Relaxed point defects in SrCe2O4 (Cc)

Each is one defect in a periodic cell, named by the atoms that it adds and removes. Nearby atoms may have rearranged, and its site needn't be the most stable one. Unless it was free, the lattice is the bulk crystal's, which may come from another functional.

One Sr vacancy (Ce20O40Sr9, net moment 18 μB), relaxed in r2SCAN:
69
Lattice="0 -10.5336 0 7.6029 15.8004 -5.3164 -11.5117 -47.4012 21.1139" pbc="T T T"
O 7.088 5.283 -4.684
Sr 5.628 7.266 -3.406
O 4.422 1.939 -2.645
Ce 3.796 -0.696 -2.018
O 5.24 5.27 -2.038
Ce 2.798 -3.95 -1.261
O 1.336 -7.98 -0.627
Sr 3.868 3.179 -0.48
O 4.152 0.537 -0.114
O 0.503 -4.677 -0.01
O 2.433 -1.944 -0.029
Ce 1.807 -9.947 0.568
O 3.404 -5.227 0.675
Ce 0.951 -6.67 1.334
O 3.061 -7.84 1.935
Sr 1.856 -3.284 2.023
O -0.571 -13.115 2.06
O 0.484 -8.675 2.525
O 2.347 -11.142 2.592
O -1.421 -16.419 2.666
Ce -0.058 -11.081 3.243
O 1.536 -5.381 3.26
Ce -1.038 -14.374 4.079
Sr -0.031 -17.829 4.543
O 1.279 -13.274 4.637
O -2.532 -18.409 4.66
O -1.27 -12.309 5.17
O 0.388 -9.884 5.253
Ce -1.935 -20.313 5.916
O -0.364 -15.792 5.852
Ce 0.637 -12.004 6.559
Ce -2.964 -17.089 6.681
O -0.651 -18.309 7.279
O -1.43 -21.51 7.894
O -3.259 -19.077 7.879
Ce -0.199 -16.092 8.292
Ce -3.715 -21.802 8.475
O -2.491 -26.378 8.68
Ce -4.597 -24.991 9.169
Ce -0.99 -19.561 9.273
Sr -3.886 -28.343 9.98
O -2.54 -23.696 10.001
O -5.127 -33.524 10.504
O -3.344 -31.025 10.495
O -1.384 -28.236 10.598
Ce -5.672 -31.064 11.065
O -4.253 -26.247 11.199
Ce -1.959 -25.713 11.192
Ce -2.967 -33.002 11.915
Sr -5.844 -34.871 12.471
O -4.375 -28.934 12.542
O -5.33 -32.225 13.142
O -3.343 -34.971 13.155
O -6.946 -29.74 13.16
Ce -3.984 -37.483 13.748
O -6.223 -36.943 13.784
Ce -4.878 -30.244 14.462
Sr -7.781 -38.842 15.065
Sr -3.958 -33.656 15.169
O -6.36 -34.392 15.281
O -5.23 -38.76 15.731
O -7.257 -41.488 15.759
O -8.068 -36.839 16.53
Ce -5.792 -36.308 16.487
Ce -6.787 -43.522 17.144
Sr -9.562 -45.396 17.927
O -8.325 -39.511 17.859
O -9.167 -42.726 18.497
O -10.056 -47.477 19.178
